Relaxed structures from a DFT study of interstitial H near the interface of HfO2/SiO2 on Si0.75Ge0.25(001) strained to Si

They can include metastable forms and reference structures, such as a clean host or a free molecule. Learned potentials proposed many of the starting structures, and made any amorphous part.

A periodic cell (Ge44H9Hf66O260Si200, net moment 1 μB), relaxed in HSE06:
579
Lattice="10.8885 10.8885 0 -10.8885 10.8885 0 1.0626 -0.3853 38.1647" pbc="T T T"
Si -6.627 14.789 0.034
O 2.822 3.112 0.108
O -2.597 8.165 0.146
O 2.823 13.671 0.107
O -2.619 19.054 0.144
H 4.292 5.371 0.246
Si -1.422 9.285 0.214
Si 4.026 14.766 0.237
Si -1.443 20.174 0.203
Si 1.686 1.952 0.338
Si 1.964 7.043 0.345
Si -6.832 9.441 0.281
Si 4.037 9.385 0.312
Si 1.582 12.647 0.345
Si 1.984 17.991 0.304
Si -3.697 7.006 0.407
Si -3.708 17.884 0.407
Si -1.772 3.594 0.511
Si -3.425 12.709 0.498
Si 7.48 12.709 0.517
Si -1.774 14.472 0.497
Si 0.216 8.152 1.531
Ge -8.041 11.058 1.517
Si 0.228 19.071 1.506
Ge -5.322 8.214 1.63
Si -2.399 10.963 1.639
Ge 2.806 10.959 1.565
Si -5.232 13.71 1.641
Si 5.653 13.685 1.63
Si 3.046 16.423 1.643
Ge 5.561 8.187 1.656
Si 8.487 10.952 1.653
Ge -2.588 16.306 1.739
Ge 0.053 2.799 1.778
Ge -2.608 5.415 1.754
Ge 0.044 13.667 1.769
Si 2.852 5.636 1.962
Si -9.38 9.608 2.935
Si 4.273 12.281 2.95
Si -1.109 6.81 2.988
Ge -3.898 9.647 2.978
Si 1.489 9.55 2.991
Ge 6.987 9.632 2.988
Si -6.601 12.317 2.962
Ge 1.529 15.132 2.999
Si -1.088 17.713 2.963
Si -4.004 4.123 3.148
Si -6.577 6.839 3.109
Si -3.994 15.039 3.146
Si -1.137 1.318 3.172
Ge 1.424 4.217 3.157
Si 4.302 6.896 3.212
Si -1.153 12.213 3.179
Si -8.001 8.259 4.346
Si -2.564 2.747 4.429
Ge 2.91 2.76 4.401
Ge -2.517 8.19 4.361
Si 2.876 8.283 4.44
Si -5.296 10.971 4.388
Si 5.585 10.958 4.394
Si -2.57 13.645 4.429
Ge 2.907 13.651 4.359
Si 0.178 16.43 4.442
Ge -2.504 19.07 4.357
Si -5.268 5.509 4.523
Si 5.628 5.513 4.547
Si 0.1 5.557 4.54
Si -10.644 10.881 4.475
Si 0.227 10.877 4.482
Si 1.547 17.792 5.738
Si 1.562 1.392 5.831
Si -1.23 4.123 5.841
Si 4.236 4.142 5.808
Si -3.88 6.862 5.837
Si 1.533 6.898 5.787
Si 7.024 6.866 5.846
Si -1.174 9.549 5.782
Si 9.726 9.55 5.771
Si -6.632 9.587 5.769
Si 4.255 9.615 5.819
Si -3.933 12.296 5.759
Si 1.56 12.291 5.811
Si 6.955 12.289 5.754
Si -1.181 15.023 5.785
Si 4.231 15.025 5.785
Ge -2.557 10.926 7.141
Ge 8.337 10.922 7.135
Ge 5.588 13.641 7.149
Si 0.178 2.764 7.179
Si -2.54 5.506 7.216
Ge 2.877 5.517 7.179
Si -5.263 8.232 7.17
Ge 0.15 8.191 7.199
Si 5.633 8.234 7.182
Si -7.95 10.956 7.186
Si 2.933 10.988 7.202
Ge -5.298 13.639 7.16
Si 0.183 13.659 7.164
Si -2.501 16.393 7.188
Ge 2.879 16.411 7.152
Ge 0.162 19.07 7.174
Si -1.179 1.396 8.533
Si -6.599 6.851 8.543
Si -1.175 12.292 8.527
Si 1.517 15.035 8.545
Si 1.514 4.138 8.56
Ge -3.94 4.15 8.573
Si -1.198 6.832 8.615
Si 4.295 6.853 8.552
Ge -9.346 9.595 8.558
Si -3.908 9.571 8.563
Ge 1.54 9.611 8.565
Si 6.988 9.573 8.568
Si -6.62 12.289 8.596
Si 4.269 12.308 8.605
Ge -3.913 15.042 8.555
Si -1.183 17.721 8.605
Si 2.921 2.824 9.907
Si 8.339 8.218 9.947
Si -5.222 10.946 9.943
Si 0.116 10.932 9.925
Si 11.007 10.921 9.92
Si 5.668 10.951 9.942
Si 2.92 13.73 9.909
Si -5.302 5.507 9.964
Si 0.179 5.479 9.961
Si 5.604 5.503 9.954
Ge -7.949 8.2 9.965
Si -2.56 8.221 9.951
Ge 2.94 8.207 9.965
Ge -2.551 13.616 9.958
Ge 8.331 13.615 9.96
Si 0.185 16.368 9.957
Si 1.527 1.425 11.132
Si 1.529 12.323 11.132
Si -1.211 4.141 11.289
Si 1.537 6.837 11.334
Si -3.934 6.865 11.288
Si 6.961 6.864 11.283
Si -6.535 9.584 11.292
Si 4.355 9.588 11.292
Si -1.206 15.031 11.287
Si 1.538 17.722 11.338
Si 4.281 4.143 11.36
Si -1.223 9.579 11.358
Si 9.669 9.574 11.359
Si -3.911 12.259 11.404
Si 6.976 12.26 11.408
Si 4.272 15.039 11.374
Ge 0.146 2.684 12.548
Ge -7.956 11.02 12.504
Ge 2.933 11.025 12.503
Ge 0.149 13.578 12.552
Ge -2.586 5.506 12.689
Si 2.952 5.563 12.709
Si 0.178 8.211 12.682
Ge -2.582 16.394 12.687
Si 2.947 16.456 12.723
Si 0.18 19.097 12.685
Ge -5.226 8.22 12.761
Ge 5.666 8.219 12.756
Si -2.577 10.893 12.81
Si 8.312 10.89 12.809
Si -5.255 13.649 12.763
Si 5.632 13.651 12.767
Ge 1.541 4.1 13.887
Si -9.266 9.618 13.871
Si 1.621 9.621 13.868
Ge 1.539 14.99 13.897
Si -1.175 6.876 14.072
Si -6.627 12.245 14.069
Si -1.139 12.231 14.066
Si 4.261 12.246 14.071
Si 9.748 12.229 14.066
Si -1.175 17.764 14.073
Si -6.673 6.941 14.196
Si 4.216 6.938 14.188
Si -3.928 15.019 14.15
Si 6.959 15.02 14.154
Ge -3.875 9.549 14.36
Ge 7.014 9.546 14.358
Si 2.614 2.522 15.231
Si -0.005 5.235 15.225
Si 2.615 13.41 15.235
Si -0.008 16.125 15.23
Si 0.527 0.198 15.298
Si -2.206 2.992 15.312
Si -7.653 8.797 15.346
Si 3.235 8.795 15.34
Si 0.527 11.087 15.298
Si -2.207 13.881 15.313
Si -5.859 10.45 15.394
Si 5.029 10.447 15.391
Si -5.065 5.78 15.454
Si 5.823 5.778 15.451
Si 8.23 7.849 15.635
Si -2.657 7.85 15.636
O 1.539 1.402 15.736
O 1.54 12.289 15.739
O -1.106 4.127 15.783
O -1.111 15.017 15.787
O -3.845 6.771 15.894
O 7.041 6.769 15.891
H 0.754 5.843 16.336
H 0.75 16.736 16.341
O 3.047 3.313 16.578
O -2.749 13.109 16.646
O 8.139 13.111 16.647
O 3.05 14.197 16.583
O 0.287 10.262 16.7
O 0.286 21.151 16.7
O 2.455 8.664 16.809
H -5.624 10.882 16.801
H 5.264 10.875 16.8
O 2.454 19.552 16.813
O 5.118 5.4 16.87
O 5.118 16.292 16.873
O -2.003 8.081 17.128
O -2.006 18.967 17.128
Si 1.262 9.378 17.668
Si 1.259 20.266 17.669
Si 2.576 3.393 18.119
Si 2.576 14.281 18.123
O -4.439 14.423 18.079
O 6.448 14.424 18.081
O 1.055 3.991 18.228
O -0.856 5.925 18.171
Si -3.043 13.607 18.155
Si 7.845 13.61 18.156
O 1.054 14.877 18.229
O -0.858 16.811 18.174
Si 5.302 4.651 18.279
Si 5.3 15.541 18.281
Si -1.108 7.511 18.363
O 0.319 8.269 18.37
Si -1.11 18.398 18.363
O 0.316 19.156 18.369
O -1.679 3.484 18.631
O -1.68 14.37 18.633
O -8.227 12.806 18.744
O 3.809 4.231 18.787
Si -0.399 4.496 18.804
O -8.936 10.276 18.82
O 1.957 10.277 18.82
O 2.662 12.807 18.751
O 3.808 15.121 18.789
Si -0.4 15.383 18.805
O -3.416 12.375 19.105
O 7.473 12.378 19.107
O 5.937 5.574 19.449
O -4.954 5.576 19.452
Si 2.054 11.649 19.676
Si -8.836 11.65 19.671
O -1.88 7.751 19.795
O -1.882 18.639 19.796
O 0.55 1.264 20.044
O 0.549 12.148 20.046
O -4.228 10.066 20.126
O 6.662 10.068 20.125
O -0.183 4.715 20.376
Si -3.362 11.427 20.398
Si 7.528 11.428 20.399
O -0.181 15.602 20.378
O -1.772 11.133 20.609
O 9.119 11.132 20.605
Si -4.515 5.182 20.962
O -7.971 11.461 21.014
O 2.918 11.461 21.02
Si -4.512 16.071 20.96
Si -0.507 1.02 21.212
O -3.076 4.524 21.239
Si -0.507 11.907 21.215
O -3.073 15.413 21.24
Si -1.702 7.979 21.392
Hf -4.897 8.786 21.449
Hf 5.995 8.788 21.448
Si -1.699 18.868 21.391
O -5.618 15.044 21.588
O 5.269 15.045 21.592
O -4.519 6.65 21.669
O 6.374 6.652 21.665
O 3.241 5.752 21.825
O -0.54 8.933 21.783
O -3.831 12.093 21.783
O 7.062 12.091 21.787
O 3.239 16.641 21.831
O -0.537 19.823 21.779
Hf -1.189 4.451 21.986
O -6.738 8.217 22.047
O 4.155 8.218 22.042
Hf -1.186 15.339 21.988
O -0.866 2.401 22.057
O -0.862 13.289 22.059
O -1.585 6.563 22.23
O -3.048 8.551 22.205
O 7.844 8.552 22.205
O -1.58 17.452 22.231
O 2.846 3.14 22.323
Si 3.88 4.362 22.347
O 1.558 7.701 22.303
O 2.848 14.028 22.331
O 1.553 18.586 22.311
Si 3.88 15.251 22.354
O 0.152 0.268 22.489
Si 3.015 7.181 22.528
O 0.152 11.156 22.491
Si 3.011 18.069 22.535
O -5.481 10.246 22.729
O 5.411 10.249 22.729
Hf -7.76 11.913 22.923
Hf 3.135 11.913 22.93
O 0.382 4.795 23.303
Hf 0.699 9.225 23.289
O 0.384 15.681 23.308
Hf 0.695 20.115 23.291
O 2.596 9.95 23.44
O -8.297 9.951 23.437
Hf -3.321 6.622 23.49
Hf -3.318 17.512 23.488
Hf -4.314 11.723 23.672
Hf 6.577 11.725 23.677
O -6.006 12.808 23.722
O 4.889 12.814 23.731
O 1.581 1.809 23.873
O 1.585 12.695 23.878
O 3.836 4.589 24.002
O -4.424 4.994 23.987
O 3.836 15.481 24.009
O -4.422 15.883 23.981
Hf -0.457 1.532 24.105
O -2.04 4.851 24.104
Hf -0.453 12.419 24.109
O -2.038 15.74 24.103
O 3.345 7.198 24.2
O -5.015 7.591 24.217
O 5.876 7.592 24.212
O -2.484 12.854 24.157
O 8.401 12.86 24.159
O 3.342 18.09 24.207
Hf 1.839 3.819 24.326
Hf -6.45 9.182 24.283
Hf 4.445 9.181 24.281
Hf 1.84 14.706 24.333
O 0.572 7.813 24.816
O 0.571 18.705 24.822
Hf -0.467 6.018 24.885
O -2.162 7.423 24.943
O -0.244 10.596 24.888
O 10.638 10.599 24.887
Hf -0.466 16.908 24.887
O -2.162 18.313 24.944
O -4.663 10.136 25.039
O 6.226 10.139 25.043
Hf 5.038 5.9 25.148
O -7.176 11.197 25.225
O 3.72 11.2 25.224
Hf -3.395 14.479 25.168
Hf 7.495 14.482 25.176
Hf 5.038 16.789 25.155
O 0.111 3.053 25.41
O 0.117 13.937 25.417
O 1.373 5.468 25.608
O 1.373 16.359 25.614
O -4.321 12.548 25.673
O 6.573 12.549 25.683
Hf -6.358 13.059 25.849
Hf 4.537 13.058 25.865
O 2.709 2.991 26.04
O 2.714 13.879 26.048
O -5.307 14.876 26.085
O 5.58 14.877 26.094
Hf 2.158 7.296 26.162
O -7.18 8.759 26.187
O 3.713 8.754 26.179
Hf 2.154 18.19 26.17
O -4.188 6.242 26.491
O 6.698 6.248 26.487
O 3.753 6.005 26.665
O -2.269 9.741 26.673
O 8.612 9.745 26.678
O 3.752 16.899 26.672
O -1.103 5.972 26.762
O -1.103 16.865 26.764
Hf -2.582 7.553 26.943
Hf 8.301 7.56 26.942
Hf -0.35 10.404 26.939
Hf 10.529 10.412 26.942
Hf -4.051 10.613 26.897
Hf 6.83 10.625 26.906
O 1.458 0.756 27.01
O 1.288 9.096 27.025
O 1.466 11.638 27.01
O 1.281 19.992 27.033
O -2.906 3.73 27.072
Hf 3.028 10.447 27.067
Hf -7.87 10.452 27.074
O -2.901 14.623 27.059
O -0.949 12.319 27.195
O 9.928 12.328 27.191
Hf 0.934 2.693 27.308
Hf 0.947 13.578 27.315
O -6.2 11.774 27.496
O 4.696 11.766 27.505
O -4.373 8.798 27.715
O 6.505 8.807 27.718
Hf -4.376 4.893 28.062
Hf -4.373 15.788 28.055
O 1.946 6.875 28.218
O -0.908 7.903 28.181
O 1.945 17.775 28.229
O -0.916 18.795 28.183
O -3.62 12.001 28.317
O 7.263 12.004 28.339
O -0.503 3.892 28.355
O -0.497 14.776 28.352
O 2.241 3.763 28.468
Hf -2.011 13.363 28.524
Hf 8.875 13.363 28.537
O 2.246 14.661 28.475
O 4.911 14.546 28.638
O -5.98 14.558 28.624
Hf 3.384 5.445 28.652
O -2.86 6.148 28.708
Hf 3.379 16.345 28.656
O -2.863 17.042 28.706
Hf -0.928 5.833 28.908
Hf -0.932 16.718 28.902
O -5.667 6.38 29.008
O 5.219 6.379 29.004
O -8.124 9.705 29.043
O 2.79 9.686 29.022
O -0.249 10.295 29.019
O 10.616 10.307 29.018
Hf 0.846 8.476 29.127
Hf 0.823 19.375 29.135
Hf -5.294 12.74 29.316
Hf 5.599 12.742 29.364
O 0.906 1.847 29.51
Hf -5.103 8.313 29.549
Hf 5.77 8.318 29.549
O 0.944 12.733 29.505
O -3.58 14.327 29.552
O 7.304 14.33 29.571
O -5.479 10.458 29.783
O 5.405 10.462 29.814
O -7.162 12.375 30.039
O 3.735 12.369 30.058
Hf 2.345 2.946 30.345
O 0.188 6.909 30.269
O 0.177 17.789 30.267
O -1.604 12.724 30.409
O 9.26 12.73 30.427
Hf 2.372 13.841 30.355
O 2.881 5.085 30.531
O -3.489 8.198 30.529
O 7.384 8.207 30.531
O 2.9 15.97 30.54
Hf 3.605 10.334 30.685
Hf -7.261 10.352 30.68
Hf 0.033 11.342 30.717
Hf 10.879 11.345 30.737
O -1.328 4.618 30.915
O -1.341 15.495 30.908
O 0.95 9.321 31.029
O 0.866 20.212 31.041
O -6.453 8.47 31.06
O 4.419 8.456 31.06
O -4.999 13.282 31.344
O 5.86 13.357 31.405
Hf -2.944 14.069 31.547
Hf 7.938 14.098 31.56
O 1.913 0.811 31.748
O 1.082 3.649 31.835
O 1.967 11.693 31.76
O 1.069 14.537 31.818
Si -0.285 4.466 32.128
Si -3.149 8.368 32.097
Si 7.714 8.375 32.1
Si -0.301 15.344 32.122
O 3.539 3.348 32.174
O -3.805 4.89 32.246
O 3.515 14.246 32.221
O -3.813 15.755 32.223
Hf 0.301 7.833 32.297
Hf 0.268 18.715 32.298
O 2.423 7.174 32.434
O -1.69 7.806 32.351
O -0.964 10.915 32.396
O 9.871 10.957 32.437
O 2.402 18.062 32.409
O -1.721 18.688 32.355
O -3.392 9.908 32.497
O 7.466 9.911 32.508
Hf 2.55 5.149 32.626
Si -6.052 13.394 32.576
Hf 2.516 16.04 32.623
Si 4.837 13.461 32.674
O 0.379 5.78 32.773
O -7.726 9.782 32.847
O -3.021 12.53 32.785
O 7.814 12.566 32.799
O 0.357 16.659 32.772
O 6.505 7.541 32.897
O -4.359 7.554 32.904
O 3.234 9.806 32.878
O -6.662 11.923 32.936
O 4.262 11.982 33.048
O 4.738 5.899 33.094
Hf -6.832 7.919 33.112
Hf 4.079 7.918 33.131
Si -2.414 11.075 33.074
Si 8.409 11.106 33.097
Si -8.182 11.305 33.128
O 4.746 16.816 33.111
O -1.101 3.559 33.235
Si 6.387 5.888 33.231
Si 2.759 11.329 33.156
O -1.113 14.438 33.23
Si -4.494 5.912 33.252
O -5.389 14.062 33.892
O 5.427 14.183 34.011
O 0.333 8.671 34.097
O 0.288 19.574 34.087
O 1.921 0.743 34.465
O 1.928 11.647 34.465
O 2.468 5.163 34.594
O 2.446 16.077 34.585
O -3.698 16.69 34.646
O -3.677 5.82 34.662
O -2.462 10.876 34.701
O 8.263 10.932 34.721
Si -0.877 3.406 34.891
Si -0.916 14.277 34.89
O 3.467 7.556 34.994
O 3.418 18.489 34.971
O 0.661 2.869 35.215
O 0.613 13.737 35.235
O 3.562 2.432 35.399
O -1.241 4.876 35.438
O -1.588 7.426 35.411
O -2.107 13.336 35.405
O 8.835 13.351 35.427
Si -5.69 13.46 35.376
O -1.276 15.748 35.44
O -1.627 18.309 35.399
Si -0.095 8.103 35.535
O -4.667 12.184 35.454
O 3.486 13.396 35.494
Si 5.109 13.665 35.539
Si -0.141 18.999 35.522
Si 2.001 1.944 35.565
Si -2.379 6.033 35.625
Si 2.482 6.406 35.627
Si 1.954 12.817 35.595
Si -2.409 16.91 35.619
Si 2.445 17.332 35.599
Si -3.041 12.026 35.672
Si 7.817 12.114 35.725
O 6.209 12.454 35.669
O 0.983 6.958 35.906
O 0.936 17.853 35.882
O -5.208 14.387 36.593
O -0.057 9.18 36.783
O 5.427 14.659 36.794
O -0.098 20.076 36.769
O 1.95 1.351 37.065
O 2.874 5.834 37.109
O -3.008 5.979 37.12
O 1.862 12.129 37.055
O 2.855 16.785 37.076
O -3.034 16.87 37.116
H -5.119 9.592 37.222
O -2.827 11.669 37.223
O 8.11 11.667 37.239
H 5.731 9.558 37.252
H -0.216 14.525 37.345
H -0.215 3.632 37.352
O 3.997 7.882 38.038
O -6.908 7.972 38.002
